Relaxed surfaces of Ta5Nb2W5 (C2/m)

Miller indices refer to the conventional cell with roughly a = 9.8 Å, b = 4.6 Å, c = 9.8 Å, beta = 109.3°. A slab's termination, or an adsorbate's site, needn't be the most stable one. Unless it was free, the lattice is the bulk crystal's, which may come from another functional.

A (001) slab with O added as an adsorbate (Nb6OTa15W15), relaxed in r2SCAN with the first 18 atoms held:
37
Lattice="-6.858 4.8526 0 -6.858 -4.8526 0 0 0 21.808" pbc="T T F"
Ta -6.858 -4.796 6.245
Ta -9.144 0.057 6.245
Ta -4.572 0.057 6.245
Ta -6.858 -1.643 6.295
Ta -9.144 3.209 6.295
Ta -4.572 3.209 6.295
W -11.43 1.593 6.358
W -6.858 1.593 6.358
W -2.286 1.593 6.358
Ta -9.144 -1.624 8.518
Ta -4.572 -1.624 8.518
W -11.43 0.027 8.543
W -6.858 0.027 8.543
W -2.286 0.027 8.543
Ta -6.858 3.229 8.518
Nb -6.858 -3.254 8.551
Nb -9.144 1.599 8.551
Nb -4.572 1.599 8.551
W -9.144 -3.186 10.836
W -6.852 -1.624 10.818
Ta -9.144 -0.015 10.809
Ta -4.563 0.003 10.83
Ta -0.01 0.003 10.83
W -9.144 3.225 10.812
W -4.578 3.229 10.818
W -4.572 -3.207 10.859
W -6.859 1.646 10.859
W -11.443 0.02 12.921
W -6.847 0.02 12.923
W -2.288 0.024 12.982
Ta -6.871 -3.222 13.069
Nb -9.144 -1.567 13.101
Nb -4.592 -1.568 13.131
Ta -9.145 1.63 13.097
Ta -4.562 1.632 13.067
Nb -6.839 3.285 13.129
O -2.316 -1.567 14.204

A (001) slab with O added as an adsorbate (Nb6OTa15W15), relaxed in r2SCAN with the first 18 atoms held:
37
Lattice="-6.858 4.8526 0 -6.858 -4.8526 0 0 0 21.808" pbc="T T F"
Nb -9.144 -1.587 6.203
Nb -4.572 -1.587 6.203
Nb -6.858 3.265 6.203
Ta -6.858 -3.233 6.252
Ta -9.144 1.62 6.252
Ta -4.572 1.62 6.252
W -11.43 -0.001 6.396
W -6.858 -0.001 6.396
W -2.286 -0.001 6.396
W -9.144 -3.231 8.466
W -4.572 -3.231 8.466
W -6.858 -1.622 8.523
Ta -9.144 0 8.495
Ta -4.572 0 8.495
Ta 0 0 8.495
W -6.858 1.622 8.466
W -9.144 3.231 8.523
W -4.572 3.231 8.523
Nb -9.139 1.59 10.747
Nb -4.581 1.586 10.749
Nb -6.871 -3.266 10.775
Ta -9.151 -1.61 10.828
Ta -4.578 -1.612 10.815
W -11.431 0.012 10.798
W -6.853 0.015 10.783
W -2.302 0.01 10.794
Ta -6.851 3.241 10.811
W -11.377 1.588 12.928
W -6.84 1.585 12.96
W -2.404 1.575 12.977
Ta -9.127 3.187 12.996
Ta -4.574 3.183 13.04
Ta -6.87 -4.754 13.145
Ta -6.877 -1.687 13.093
Ta -4.59 0.041 13.099
Ta -9.141 0.08 13.064
O -7.559 -3.2 14.233

A (001) slab with O added as an adsorbate (Nb6OTa15W15), relaxed in r2SCAN with the first 18 atoms held:
37
Lattice="-6.858 4.8526 0 -6.858 -4.8526 0 0 0 21.808" pbc="T T F"
Ta -6.858 -4.796 6.245
Ta -9.144 0.057 6.245
Ta -4.572 0.057 6.245
Ta -6.858 -1.643 6.295
Ta -9.144 3.209 6.295
Ta -4.572 3.209 6.295
W -11.43 1.593 6.358
W -6.858 1.593 6.358
W -2.286 1.593 6.358
Ta -9.144 -1.624 8.518
Ta -4.572 -1.624 8.518
W -11.43 0.027 8.543
W -6.858 0.027 8.543
W -2.286 0.027 8.543
Ta -6.858 3.229 8.518
Nb -6.858 -3.254 8.551
Nb -9.144 1.599 8.551
Nb -4.572 1.599 8.551
W -4.566 -3.207 10.849
W -6.868 -1.633 10.822
Ta -9.146 -0.001 10.809
Ta -4.586 -0.003 10.825
W -9.149 3.223 10.819
W -4.567 3.226 10.809
Ta -6.853 4.848 10.81
W -9.151 -3.204 10.851
W -6.86 1.652 10.87
W -11.404 0.018 12.918
W -2.236 0.019 12.887
Ta -6.85 -3.239 13.045
W -6.958 -0.005 12.957
Nb -9.14 -1.574 13.135
Ta -9.144 1.625 13.08
Ta -4.567 1.572 13.125
Nb -6.851 3.304 13.105
Nb -4.591 -1.526 13.169
O -5.339 0.111 14.24
